Relaxed structures: amorphous Y80Si20 oxynitride with 12% N

A learned potential made each cell by melting and quenching, and DFT then relaxed it at 0 K.

A cell of the glass, with its volume free (N7O52Si8Y31), relaxed in r2SCAN+rVV10:
98
Lattice="11.1035 0 0 0 11.1035 0 0 0 11.1035" pbc="T T T"
Y 9.34 3.389 0.139
O 8.973 8.198 0.119
O 5.85 4.293 0.22
Y 0.861 5.964 0.261
N 1.777 3.114 0.4
Si 10.326 9.008 0.525
O 7.45 2.143 0.56
Y 2.678 8.707 0.614
N 9.542 5.558 0.745
Y 5.13 6.267 0.768
O 0.475 8.095 0.923
O 2.166 11.023 0.886
O 6.535 7.783 1.034
Y 8.222 0.141 1.098
O 2.947 6.415 1.068
O 10.123 1.581 1.212
Y 4.501 0.052 1.543
O 4.389 2.42 1.8
O 9.923 9.915 1.782
Y 6.299 3.35 2.183
O 4.107 8.971 2.354
Y 2.038 1.934 2.451
O 8.921 3.474 2.547
N 6.533 10.759 2.508
O 0.65 5.638 2.682
Si 9.696 2.023 2.783
O 5.146 5.274 2.904
Y 2.753 5.278 2.97
Y 9.686 5.793 2.98
Y 6.397 8.578 2.991
N 8.799 0.818 3.499
O 0.029 2.085 3.519
N 3.312 0.477 3.677
Y 10.177 9.811 3.935
O 2.262 3.486 4.005
Si 7.436 11.039 3.972
O 10.162 7.626 4.246
Y 3.324 9.271 4.333
O 3.025 6.743 4.531
O 7.582 6.297 4.552
N 7.961 9.512 4.593
O 1.144 9.389 4.696
Y 5.177 6.1 5.011
O 5.284 8.277 4.975
O 6.456 0.558 5.126
O 9.631 4.669 5.055
Si 3.282 1.07 5.247
O 6.902 3.869 5.225
Y 0.467 3.264 5.299
Si 8.067 4.974 5.439
Y 0.959 7.123 5.395
O 1.764 1.498 5.905
O 4.173 2.316 5.872
Y 8.695 7.891 6.127
O 3.573 10.769 6.18
Y 6.23 2.129 6.502
Y 6.003 9.793 6.535
O 1.276 4.869 6.664
Y 1.318 10.538 6.662
O 4.588 5.471 7.043
O 8.063 5.522 6.996
O 10.564 7.094 7.007
O 1.976 8.243 7.044
O 10.401 9.863 7.043
O 10.241 2.979 7.186
Y 3.169 3.715 7.341
O 8.123 1.395 7.711
N 7.618 8.887 7.81
O 5.678 0.445 7.915
Y 10.304 5.173 7.863
O 4.76 8.865 8.139
Si 9.277 2.383 8.309
Y 3.505 7.103 8.309
O 5.337 3.19 8.538
Y 8.905 10.481 8.52
Y 0.422 8.384 8.638
Y 6.428 5.129 8.703
O 1.965 2.264 8.929
O 1.699 10.498 8.851
Y 3.925 10.721 8.972
O 8.41 3.57 9.091
O 2.695 4.647 9.412
O 9.974 1.508 9.495
Y 6.596 1.569 9.648
O 0.058 4.196 9.739
O 5.138 6.602 9.692
O 10.407 6.721 9.651
O 7.765 6.436 9.797
Si 1.536 3.537 9.885
O 2.011 7.536 9.857
Y 6.434 8.539 9.852
O 7.442 10.672 10.237
O 10.571 9.917 10.276
Y 0.845 0.704 10.436
O 4.667 1.097 10.513
Si 9.087 6.642 10.67
Y 4.056 3.118 10.813
O 4.448 9.514 10.753

A cell of the glass, with its volume free (N7O52Si8Y31), relaxed in r2SCAN+rVV10:
98
Lattice="11.0592 0 0 0 11.0592 0 0 0 11.0592" pbc="T T T"
Y 3.075 7.804 0.013
Y 3.03 2.152 0.237
O 6.835 10.774 0.17
O 9.708 4.633 0.256
O 0.871 1.645 0.548
Y 8.619 9.584 0.485
O 4.842 1.179 0.602
Y 7.279 1.993 0.616
Y 11.032 6.417 0.629
Y 5.462 4.738 0.725
O 6.884 6.586 1.04
N 9.358 1.41 1.149
O 1.406 4.725 1.245
O 3.714 5.975 1.179
O 1.386 7.921 1.436
O 4.833 8.452 1.388
Y 0.897 10.03 1.56
Y 10.616 3.368 1.883
Si 6.199 7.759 1.949
Si 2.77 5.015 2.065
Y 5.415 10.676 2.061
O 3.432 3.511 2.205
O 6.605 3.789 2.216
O 7.175 9.017 2.261
O 9.873 9.529 2.442
O 3.067 10.029 2.522
O 10.24 5.658 2.63
O 6.899 1.046 2.761
Y 8.107 5.372 3.001
Y 8.887 0.669 3.409
O 8.988 3.073 3.371
O 5.827 7.026 3.361
O 1.263 0.579 3.548
O 2.727 5.748 3.55
Y 3.804 8.164 3.81
Si 9.743 8.667 3.847
Si 2.668 10.876 3.855
O 0.543 3.612 4.013
O 8.672 7.435 3.977
O 3.845 0.894 4.137
Y 2.429 2.647 4.133
Y 6.508 2.753 4.212
O 5.303 9.792 4.204
Y 0.54 5.949 4.348
O 0.187 8.249 4.304
O 7.355 4.703 4.943
Y 6.891 8.513 4.93
O 9.188 9.859 4.854
O 4.411 3.404 5.012
O 2.578 9.832 5.112
O 8.035 1.58 5.334
Y 9.755 3.142 5.422
Y 3.995 5.598 5.664
O 10.219 5.275 5.906
N 4.81 7.677 5.889
Y 0.32 9.886 6.091
O 1.972 5.932 6.165
Y 4.639 10.62 6.215
O 10.595 1.284 6.399
O 2.528 2.239 6.351
Si 4.032 2.847 6.578
Y 8.194 5.721 6.723
O 7.812 7.919 6.887
O 5.112 1.691 6.975
O 11.039 8.15 7.224
N 6.607 10.252 7.342
O 8.359 3.436 7.486
N 4.191 4.246 7.484
Y 8.468 1.029 7.566
Y 0.376 6.111 7.646
Si 7.787 9.19 7.944
Y 0.974 1.705 8.004
Y 5.363 7.72 8.05
N 1.347 10.496 8.019
O 9.192 9.95 8.22
O 6.62 5.828 8.27
O 4.047 9.803 8.44
Y 6.19 3.631 8.532
O 0.867 3.996 8.637
O 9.451 5.842 8.581
Si 2.654 10.51 9.039
Y 2.889 4.992 9.129
O 3.115 1.024 9.336
O 6.992 1.691 9.293
Y 0.035 8.968 9.271
N 10.171 1.611 9.353
Y 9.708 3.75 9.353
O 7.199 8.497 9.361
Y 5.586 0.139 9.525
O 4.135 6.745 9.502
O 1.279 6.849 9.744
Y 7.947 6.384 10.044
O 4.16 3.722 10.313
O 7.121 4.184 10.448
O 2.359 9.804 10.505
O 9.55 7.747 10.778
Si 10.466 0.999 10.918
N 10.615 10.372 10.928

A cell of the glass, with its volume free (N7O52Si8Y31), relaxed in r2SCAN+rVV10:
98
Lattice="11.0933 0 0 0 11.0933 0 0 0 11.0933" pbc="T T T"
Y 6.567 0.241 0.332
Si 1.96 7.544 0.368
O 1.743 3.798 0.524
O 9.143 9.771 0.512
O 10.947 0.519 0.612
O 4.27 0.486 0.708
Y 3.827 3.905 0.76
Y 11.022 2.811 0.895
O 5.962 9.363 1.036
O 0.771 6.855 1.219
O 5.971 4.984 1.297
Y 9.717 7.616 1.345
O 2.863 8.555 1.331
Y 4.778 7.097 1.488
O 7.468 7.302 1.657
O 7.765 0.244 2.32
Si 4.065 0.933 2.262
N 4.523 2.543 2.4
O 8.885 3.328 2.439
O 3.447 5.465 2.357
O 2.532 0.429 2.648
Y 9.961 10.804 2.615
Y 7.804 5.445 2.862
O 9.868 6.23 2.994
Y 6.86 2.142 3.092
O 0.329 3.713 3.092
Y 6.868 9.312 3.073
O 5.118 0.05 3.206
O 9.165 8.894 3.189
Y 1.108 5.778 3.324
O 4.896 8.013 3.456
Si 10.014 3.097 3.647
Y 2.887 9.249 3.598
N 10.405 1.471 3.873
O 6.442 4.126 3.892
Y 4.193 4.212 4.005
O 0.589 10.094 4.242
O 1.857 7.576 4.265
Y 1.702 1.255 4.555
O 7.528 6.603 4.765
Y 9.467 7.513 4.96
O 9.35 3.638 5.057
N 7.034 1.72 5.238
O 2.399 4.913 5.161
O 3.587 2.311 5.278
O 6.53 9.48 5.282
O 3.083 10.664 5.308
Y 5.133 0.551 5.413
O 10.953 6.033 5.486
Y 5.506 7.34 5.554
Y 9.12 1.243 5.728
Si 0.111 10.105 5.809
O 5.066 5.144 5.94
O 9.559 10.082 5.878
Y 6.924 3.889 6.026
O 0.603 0.467 6.4
Y 1.809 6.734 6.352
O 3.637 8.011 6.755
O 0.77 8.954 6.796
Y 10.493 4.436 6.899
Y 3.397 3.847 6.972
Y 7.536 9.464 7.199
O 9.053 7.858 7.315
Y 2.882 10.006 7.387
O 5.126 10.745 7.356
O 1.274 3.357 7.532
O 9.559 2.143 7.57
O 8.351 4.546 7.64
O 6.353 7.613 7.621
O 5.515 2.997 7.7
O 2.933 5.677 8.064
O 0.217 6.14 8.297
Y 0.42 1.505 8.471
Y 7.975 6.38 8.585
Y 4.34 7.2 8.796
Y 10.716 8.255 8.79
O 2.106 0.257 8.973
Si 5.356 10.532 8.952
Si 5.058 2.656 9.203
O 10.281 10.593 9.257
Y 8.64 2.981 9.389
N 4.14 9.447 9.439
N 6.944 10.147 9.361
O 5.292 1.071 9.538
O 3.576 3.247 9.484
Y 1.457 4.673 9.525
N 10.732 3.227 9.875
N 6.032 6.402 10.127
O 9.175 7.481 10.164
O 6.012 3.432 10.34
O 1.305 8.532 10.328
O 8.15 4.805 10.626
O 8.584 1.133 10.685
Y 7.179 8.354 10.708
Si 9.721 11.023 10.711
O 3.039 6.493 10.805
Y 2.675 10.421 10.803
Si 6.57 4.997 10.872

A cell of the glass, with its volume free (N7O50Si7Y31), relaxed in r2SCAN+rVV10:
95
Lattice="10.9631 0 0 0 10.9631 0 0 0 10.9631" pbc="T T T"
O 5.323 2.533 0.023
Si 10.61 0.615 0.128
Y 3.542 0.963 0.074
N 7.975 6.12 0.415
Y 1.546 8.797 0.399
O 5.349 10.634 0.419
Y 3.604 5.981 0.663
Y 7.145 1.024 0.776
N 1.137 1.075 0.823
Y 10.877 5.599 0.842
O 5.423 7.524 0.859
Y 6.673 4.195 1.03
O 9.384 0.538 1.201
O 2.815 2.984 1.456
O 1.757 6.553 1.673
Si 1.328 2.43 1.771
O 0.092 3.487 1.82
Si 8.284 6.827 1.951
O 7.735 8.375 1.978
O 3.086 9.823 2.004
O 7.788 2.764 2.069
O 0.233 9.359 2.06
O 4.823 4.944 2.228
Y 5.311 9.358 2.158
N 9.853 6.592 2.597
Y 9.221 9.748 2.865
O 7.277 5.96 2.965
O 5.342 1.705 3.132
O 7.04 10.765 3.085
Y 9.399 2.602 3.349
Y 4.005 3.292 3.32
Y 1.467 10.485 3.302
O 1.531 1.905 3.399
Y 1.126 6.628 3.794
O 10.133 0.492 4.021
Y 5.332 6.373 3.977
Si 6.395 0.939 4.093
O 5.051 8.604 4.211
O 1.67 4.364 4.257
O 1.359 8.69 4.589
Y 8.711 6.437 4.714
O 7.615 1.805 4.788
Si 1.462 2.834 4.777
O 8.922 4.195 4.902
O 3.196 6.564 4.92
O 8.888 8.776 4.924
O 5.148 4.386 5.039
O 5.609 0.261 5.35
O 2.932 2.591 5.443
O 0.138 2.559 5.623
O 10.739 6.345 5.599
O 6.721 6.926 5.597
Y 6.712 9.216 5.748
Y 3.31 8.674 5.816
Y 9.455 0.838 6.141
Y 7.1 3.668 6.117
Y 3.171 4.789 6.151
Y 10.805 8.509 6.263
O 2.607 10.718 6.304
Y 10.24 4.392 6.773
Y 4.084 1.21 6.877
O 5.061 8.496 7.218
O 7.87 10.566 7.16
O 7.943 5.312 7.415
O 10.608 10.46 7.371
O 1.381 4.614 7.516
O 1.776 8.348 7.511
N 8.814 2.498 7.601
O 5.586 2.847 7.554
Y 5.999 6.562 7.674
O 4.065 5.563 7.917
O 9.55 7.812 7.859
Y 1.63 10.62 8.295
O 5.094 0.08 8.422
Y 6.935 1.189 8.461
N 2.875 1.91 8.832
Y 1.915 6.546 8.778
Y 9.031 9.644 8.888
Si 9.177 2.92 9.249
Y 8.973 6.299 9.195
Y 1.207 3.241 9.346
Y 4.467 3.677 9.28
N 10.099 4.35 9.33
N 6.898 7.758 9.391
Y 4.893 9.236 9.525
O 10.311 1.763 9.88
O 2.81 10.122 10.023
O 7.733 10.91 9.982
O 7.819 2.78 10.156
O 2.496 4.738 10.194
O 0.209 7.054 10.213
O 3.193 7.565 10.193
O 10.874 10.199 10.211
O 5.619 5.459 10.308
Si 6.509 6.856 10.745

A cell of the glass, with its volume free (N7O52Si8Y31), relaxed in r2SCAN+rVV10:
98
Lattice="11.2612 0 0 0 11.2612 0 0 0 11.2612" pbc="T T T"
O 3.046 7.708 0.036
O 3.835 11.248 0.023
Y 6.028 10.725 0.348
O 7.3 6.699 0.395
O 2.762 2.506 0.581
O 1.513 9.697 0.603
O 8.496 9.667 0.601
O 1.974 5.098 0.825
Y 6.69 3.025 1.131
Si 2.134 8.295 1.224
Y 2.008 0.531 1.282
Si 2.162 3.674 1.534
N 8.744 4.472 1.531
O 0.748 7.541 1.642
Si 8.057 6.091 1.697
Y 10.485 9.296 1.722
Y 11.06 5.581 1.886
O 11.193 0.117 2.048
O 7.944 1.315 1.961
O 0.611 3.258 2.036
Y 10.014 1.884 2.118
O 9.252 7.153 2.157
O 5.663 10.51 2.486
O 2.904 8.52 2.634
O 6.999 6.075 2.92
O 2.911 3.741 2.973
O 5.887 2.617 3.179
O 2.534 0.596 3.373
Y 6.878 0.548 3.687
O 11.118 9.185 3.726
Y 3.993 10.025 3.846
N 0.401 5.593 4.074
O 10.614 1.814 4.239
Y 1.311 7.697 4.201
Y 7.565 7.886 4.17
Y 3.938 2.345 4.264
Y 0.989 3.504 4.345
Y 6.672 4.368 4.339
O 8.234 10.034 4.315
Y 0.536 11.075 4.546
O 5.392 8.64 4.909
O 4.778 0.532 5.205
O 6.152 6.265 5.315
O 2.342 9.678 5.318
O 5.062 3.656 5.641
O 8.833 7.086 5.629
Si 5.112 7.386 5.913
Si 8.434 10.578 5.88
N 7.705 0.812 5.95
O 2.575 3.041 6.017
N 7.969 3.884 6.036
O 3.607 6.761 5.957
Y 9.462 2.251 6.109
O 11.142 3.602 6.219
Y 10.724 5.671 6.182
O 0.389 7.695 6.223
O 10.056 10.549 6.313
O 1.119 0.714 6.542
Y 6.084 2.124 6.838
O 7.82 9.449 6.889
Y 3.183 11.217 6.863
Y 7.465 5.809 7.086
Y 9.809 8.387 7.222
Y 3.731 4.649 7.326
O 5.778 7.609 7.377
Y 2.198 7.702 7.47
Y 1.13 2.691 7.677
O 1.297 5.508 7.693
O 3.713 9.394 7.898
O 9.411 6.329 7.983
O 4.99 0.605 8.134
O 10.229 1.791 8.206
Y 5.962 9.719 8.185
Y 0.165 11.054 8.389
N 5.555 3.542 8.5
O 0.995 9.073 8.725
O 2.163 0.557 9.013
O 3.494 6.335 9.006
O 2.628 3.525 9.056
O 6.734 5.909 9.211
O 9.165 8.653 9.431
Y 8.66 1.6 9.707
Si 6.434 4.323 9.698
O 7.521 10.778 9.669
Y 4.1 1.942 9.892
Y 1.644 5.344 9.894
Y 8.835 6.553 10.021
Y 2.978 9.721 9.971
N 8.007 3.79 10.171
O 5.327 9.037 10.217
O 10.029 11.041 10.16
Si 8.809 9.969 10.309
Y 5.053 6.832 10.524
N 10.539 5.25 10.775
O 6.114 1.57 10.958
O 5.495 4.504 11.069
O 9.967 2.499 11.233
Si 9.402 4.052 11.177

A cell of the glass, with its volume free (N7O52Si8Y31), relaxed in r2SCAN+rVV10:
98
Lattice="11.0813 0 0 0 11.0813 0 0 0 11.0813" pbc="T T T"
Y 10.133 2.604 0.147
O 7.627 10.926 0.059
O 1.02 1.656 0.225
Y 4.745 4.879 0.15
Y 10.434 8.367 0.188
Si 8.544 5.921 0.376
Y 2.072 10.789 0.52
Si 7.473 1.368 0.594
O 2.851 3.843 0.574
O 5.792 1.641 0.69
Y 4.196 8.254 0.684
Y 1.164 5.641 0.982
N 7.16 5.282 1.139
Y 7.338 9.118 1.234
O 9.87 6.118 1.313
O 0.961 7.896 1.681
N 8.459 1.788 1.842
O 3.778 10.049 1.894
O 5.941 7.657 2.045
O 9.418 9.231 2.025
Y 1.801 2.644 2.163
O 10.639 3.521 2.203
O 4.836 5.373 2.338
Si 6.297 6.108 2.401
O 1.116 0.362 2.562
Y 8.198 3.841 2.796
Y 5.333 1.212 2.982
O 1.828 4.791 3.022
O 6.975 10.416 3.044
Y 8.986 0.108 3.269
N 3.446 2.162 3.535
Y 10.887 8.135 3.532
O 6.376 2.966 3.649
O 7.146 5.871 3.749
Y 3.547 9.689 3.986
Si 0.763 0.331 4.14
Y 3.92 4.321 4.058
Y 11.08 4.183 4.34
O 10.753 10.224 4.388
O 0.094 1.739 4.657
O 1.86 8.421 4.721
O 5.067 0.214 4.949
O 8.873 3.9 4.884
O 10.802 6.318 4.862
O 5.097 8.562 4.975
O 2.077 11.067 5.03
O 8.574 8.361 5.302
O 8.304 0.666 5.351
Y 6.852 9.879 5.385
N 4.053 6.052 5.54
O 1.92 4.103 5.556
Y 7.032 2.685 5.744
Y 8.101 6.091 5.721
Y 3.471 1.534 5.908
Y 1.862 6.532 5.865
O 4.832 3.196 6.151
Si 4.72 7.486 6.151
Y 10.08 1.6 6.728
O 6.172 7.034 6.831
Y 1.85 9.686 6.785
O 7.021 4.524 6.97
O 10.932 3.807 7.103
Si 1.529 3.85 7.124
Y 9.817 8.641 7.059
Y 4.795 4.984 7.369
O 0.725 7.737 7.445
N 3.664 8.08 7.382
N 10.989 10.663 7.431
O 3.375 11.014 7.423
O 2.013 2.376 7.597
O 8.101 2.105 7.667
O 6.829 9.679 7.7
O 8.94 6.743 7.81
N 2.135 5.112 8.084
Y 10.665 5.507 8.738
Y 4.631 9.876 8.682
Y 7.814 0.254 8.914
Y 7.032 7.545 8.897
Y 7.302 3.857 9.015
Y 2.355 7.262 9.125
Si 10.624 10.655 9.084
O 5.71 0.705 9.235
O 9.344 9.547 9.182
O 10.034 1.064 9.384
O 5.877 5.651 9.359
O 4.974 3.165 9.712
Y 2.13 2.886 9.852
O 8.877 4.948 10.145
O 0.445 6.867 10.151
O 3.058 9.206 10.163
Si 4.971 1.637 10.298
O 0.355 4.108 10.325
O 0.469 10.076 10.289
O 7.88 2.265 10.382
O 5.836 8.724 10.413
O 3.486 1.106 10.567
O 8.306 7.459 10.875
O 3.231 6.451 11.025
